Relaxed crystal structures

CsBeBr3 (R3m), relaxed in r2SCAN+rVV10:
{"group": "R3m", "cell": {"a": 7.454, "c": 10.223}, "sites": [["Cs", "3a", 0, 0, 0], ["Be", "3a", 0, 0, 0.3815], ["Br", "9b", 0.1603, 0.8397, 0.3646]]}

CsCdBr3 (P63/mmc), relaxed in r2SCAN+rVV10:
{"group": "P6_3/mmc", "cell": {"a": 7.637, "c": 6.656}, "sites": [["Cs", "2c", "1/3", "2/3", 0.25], ["Cd", "2a", 0, 0, 0], ["Br", "6h", 0.8321, 0.6642, 0.25]]}

CsLiBe2I6 (P1), relaxed in r2SCAN+rVV10:
{"group": "P1", "cell": {"a": 7.241, "b": 6.981, "c": 7.373, "alpha": 96.84, "beta": 100.57, "gamma": 102.12}, "sites": [["Cs", "1a", 0, 0, 0], ["Li", "1a", 0.1812, 0.4778, 0.6097], ["Be", "1a", 0.5818, 0.1917, 0.4715], ["Be", "1a", 0.4449, 0.626, 0.1907], ["I", "1a", 0.4397, 0.7396, 0.8964], ["I", "1a", 0.8307, 0.4082, 0.7126], ["I", "1a", 0.6907, 0.878, 0.424], ["I", "1a", 0.1306, 0.5682, 0.2574], ["I", "1a", 0.2775, 0.1247, 0.5603], ["I", "1a", 0.5558, 0.3149, 0.1716]]}

CsLiBe2I4Cl2 (P1), relaxed in r2SCAN+rVV10:
{"group": "P1", "cell": {"a": 7.2, "b": 6.008, "c": 8.21, "alpha": 91.47, "beta": 102.88, "gamma": 109.11}, "sites": [["Cs", "1a", 0, 0, 0], ["Li", "1a", 0.1571, 0.558, 0.6363], ["Be", "1a", 0.5074, 0.1702, 0.5058], ["Be", "1a", 0.3855, 0.6165, 0.2664], ["I", "1a", 0.4281, 0.7347, 0.9936], ["I", "1a", 0.7901, 0.4134, 0.7256], ["Cl", "1a", 0.5733, 0.868, 0.4594], ["I", "1a", 0.0386, 0.5178, 0.2797], ["I", "1a", 0.2067, 0.089, 0.6073], ["Cl", "1a", 0.4798, 0.3245, 0.2872]]}

CsLiBe2I4Br2 (P1), relaxed in r2SCAN+rVV10:
{"group": "P1", "cell": {"a": 7.237, "b": 6.549, "c": 7.529, "alpha": 94.5, "beta": 100.5, "gamma": 106.1}, "sites": [["Cs", "1a", 0, 0, 0], ["Li", "1a", 0.1645, 0.4994, 0.6261], ["Be", "1a", 0.5447, 0.1934, 0.4797], ["Be", "1a", 0.4229, 0.6346, 0.2208], ["I", "1a", 0.4373, 0.751, 0.9272], ["I", "1a", 0.8044, 0.4147, 0.7216], ["Br", "1a", 0.6338, 0.8934, 0.4295], ["I", "1a", 0.0937, 0.5518, 0.2642], ["I", "1a", 0.2366, 0.1134, 0.5719], ["Br", "1a", 0.5278, 0.3416, 0.2224]]}

CsLiZn2Br6 (P1), relaxed in r2SCAN+rVV10:
{"group": "P1", "cell": {"a": 6.838, "b": 6.701, "c": 6.888, "alpha": 98.52, "beta": 100.04, "gamma": 100.73}, "sites": [["Cs", "1a", 0, 0, 0], ["Li", "1a", 0.1848, 0.4806, 0.6094], ["Zn", "1a", 0.596, 0.1971, 0.4804], ["Zn", "1a", 0.4528, 0.6224, 0.1826], ["Br", "1a", 0.4387, 0.7444, 0.8736], ["Br", "1a", 0.8566, 0.4278, 0.7299], ["Br", "1a", 0.7185, 0.8728, 0.431], ["Br", "1a", 0.1286, 0.5713, 0.2692], ["Br", "1a", 0.2703, 0.1339, 0.5626], ["Br", "1a", 0.5646, 0.2952, 0.1499]]}

CsLiBe2I3Br3 (P1), relaxed in r2SCAN+rVV10:
{"group": "P1", "cell": {"a": 6.902, "b": 6.816, "c": 7.125, "alpha": 99.1, "beta": 101.22, "gamma": 99.85}, "sites": [["Cs", "1a", 0, 0, 0], ["Li", "1a", 0.1661, 0.4386, 0.6167], ["Be", "1a", 0.5889, 0.1755, 0.4899], ["Be", "1a", 0.4591, 0.6339, 0.2121], ["I", "1a", 0.4407, 0.7257, 0.8984], ["Br", "1a", 0.8319, 0.3724, 0.7137], ["Br", "1a", 0.6887, 0.8736, 0.4313], ["I", "1a", 0.1316, 0.5777, 0.2775], ["Br", "1a", 0.3008, 0.1262, 0.5661], ["I", "1a", 0.5666, 0.3048, 0.1831]]}

CsLiBe2I4Br2 (P1), relaxed in r2SCAN+rVV10:
{"group": "P1", "cell": {"a": 7.08, "b": 6.85, "c": 7.241, "alpha": 98.3, "beta": 101.58, "gamma": 101.68}, "sites": [["Cs", "1a", 0, 0, 0], ["Li", "1a", 0.1545, 0.4702, 0.6205], ["Be", "1a", 0.5923, 0.1834, 0.4915], ["Be", "1a", 0.456, 0.6387, 0.2155], ["I", "1a", 0.4447, 0.7349, 0.9087], ["Br", "1a", 0.829, 0.3818, 0.7166], ["Br", "1a", 0.6802, 0.8821, 0.4355], ["I", "1a", 0.1296, 0.5703, 0.2667], ["I", "1a", 0.2787, 0.1244, 0.5755], ["I", "1a", 0.5662, 0.3168, 0.1921]]}

CsLiBe2I4Cl2 (P1), relaxed in r2SCAN+rVV10:
{"group": "P1", "cell": {"a": 6.773, "b": 6.949, "c": 7.185, "alpha": 97.27, "beta": 105.22, "gamma": 97.99}, "sites": [["Cs", "1a", 0, 0, 0], ["Li", "1a", 0.1794, 0.4037, 0.5865], ["Be", "1a", 0.6155, 0.1738, 0.4739], ["Be", "1a", 0.4668, 0.6043, 0.1761], ["I", "1a", 0.4317, 0.7088, 0.8661], ["Cl", "1a", 0.858, 0.3446, 0.6712], ["I", "1a", 0.7347, 0.8463, 0.4265], ["I", "1a", 0.1434, 0.5638, 0.2489], ["Cl", "1a", 0.3473, 0.1339, 0.5359], ["I", "1a", 0.5727, 0.2805, 0.1492]]}

CsLiBe2I3Br3 (P1), relaxed in r2SCAN+rVV10:
{"group": "P1", "cell": {"a": 7.015, "b": 6.75, "c": 7.146, "alpha": 97.67, "beta": 100.67, "gamma": 103.61}, "sites": [["Cs", "1a", 0, 0, 0], ["Li", "1a", 0.1503, 0.4821, 0.5886], ["Be", "1a", 0.5891, 0.1926, 0.4825], ["Be", "1a", 0.4436, 0.6407, 0.2039], ["I", "1a", 0.4353, 0.7427, 0.8942], ["Br", "1a", 0.829, 0.3949, 0.7101], ["Br", "1a", 0.6727, 0.8891, 0.4258], ["Br", "1a", 0.1466, 0.5688, 0.2562], ["I", "1a", 0.2651, 0.1248, 0.559], ["I", "1a", 0.5739, 0.3308, 0.1811]]}

CsLiBe2I3Cl3 (P1), relaxed in r2SCAN+rVV10:
{"group": "P1", "cell": {"a": 7.205, "b": 6.61, "c": 7.114, "alpha": 97.34, "beta": 94.64, "gamma": 114.85}, "sites": [["Cs", "1a", 0, 0, 0], ["Li", "1a", 0.1268, 0.5344, 0.5518], ["Be", "1a", 0.5699, 0.2815, 0.4483], ["Be", "1a", 0.4203, 0.7228, 0.17], ["I", "1a", 0.4311, 0.8264, 0.8564], ["Cl", "1a", 0.8048, 0.4825, 0.6494], ["Cl", "1a", 0.6241, 0.9991, 0.368], ["Cl", "1a", 0.1361, 0.5875, 0.2285], ["I", "1a", 0.227, 0.1665, 0.5353], ["I", "1a", 0.5754, 0.4515, 0.1551]]}

CsLiBe2I3BrCl2 (P1), relaxed in r2SCAN+rVV10:
{"group": "P1", "cell": {"a": 6.992, "b": 6.681, "c": 7.085, "alpha": 98.25, "beta": 101.47, "gamma": 104.79}, "sites": [["Cs", "1a", 0, 0, 0], ["Li", "1a", 0.1282, 0.4757, 0.598], ["Be", "1a", 0.5915, 0.1929, 0.4989], ["Be", "1a", 0.4457, 0.6573, 0.2238], ["I", "1a", 0.4327, 0.7477, 0.9053], ["Cl", "1a", 0.825, 0.3769, 0.7137], ["Cl", "1a", 0.6541, 0.9027, 0.4335], ["Br", "1a", 0.1432, 0.5691, 0.2653], ["I", "1a", 0.2608, 0.1267, 0.569], ["I", "1a", 0.5788, 0.3466, 0.2015]]}

CsLiBe2I3BrCl2 (P1), relaxed in r2SCAN+rVV10:
{"group": "P1", "cell": {"a": 6.801, "b": 6.649, "c": 7.081, "alpha": 95.34, "beta": 101.04, "gamma": 100.84}, "sites": [["Cs", "1a", 0, 0, 0], ["Li", "1a", 0.184, 0.4578, 0.55], ["Be", "1a", 0.5596, 0.1953, 0.4407], ["Be", "1a", 0.4254, 0.6109, 0.1683], ["I", "1a", 0.4188, 0.7384, 0.8604], ["I", "1a", 0.8285, 0.4063, 0.6904], ["I", "1a", 0.6884, 0.8718, 0.4014], ["Cl", "1a", 0.1551, 0.5679, 0.2402], ["Cl", "1a", 0.2873, 0.1416, 0.5059], ["Br", "1a", 0.5483, 0.3216, 0.1567]]}

CsLiBe2I3BrCl2 (C2), relaxed in r2SCAN+rVV10:
{"group": "C2", "cell": {"a": 14.858, "b": 12.642, "c": 7.39, "beta": 111.05}, "sites": [["Cs", "2a", 0, 0.315, 0], ["Cs", "2b", 0, 0.699, 0.5], ["Li", "2a", 0, 0.9448, 0], ["Li", "2b", 0, 0.185, 0.5], ["Be", "4c", 0.2783, 0.0981, 0.9825], ["Be", "4c", 0.6989, 0.9165, 0.549], ["I", "4c", 0.1072, 0.0674, 0.8369], ["I", "4c", 0.8677, 0.9094, 0.641], ["Cl", "4c", 0.3134, 0.2404, 0.0646], ["Cl", "4c", 0.6334, 0.7789, 0.4676], ["I", "4c", 0.3548, 0.0498, 0.73], ["Br", "4c", 0.6476, 0.9773, 0.7812]]}

CsLiBe2I3BrCl2 (P1), relaxed in r2SCAN+rVV10:
{"group": "P1", "cell": {"a": 6.87, "b": 6.731, "c": 7.042, "alpha": 97.89, "beta": 100.54, "gamma": 103.7}, "sites": [["Cs", "1a", 0, 0, 0], ["Li", "1a", 0.1385, 0.4708, 0.5766], ["Be", "1a", 0.6043, 0.1885, 0.4886], ["Be", "1a", 0.4418, 0.6286, 0.2086], ["I", "1a", 0.4272, 0.7293, 0.8932], ["Cl", "1a", 0.8326, 0.3746, 0.698], ["Br", "1a", 0.6814, 0.879, 0.4296], ["Cl", "1a", 0.1666, 0.5587, 0.2655], ["I", "1a", 0.2696, 0.1177, 0.5587], ["I", "1a", 0.5881, 0.325, 0.1809]]}
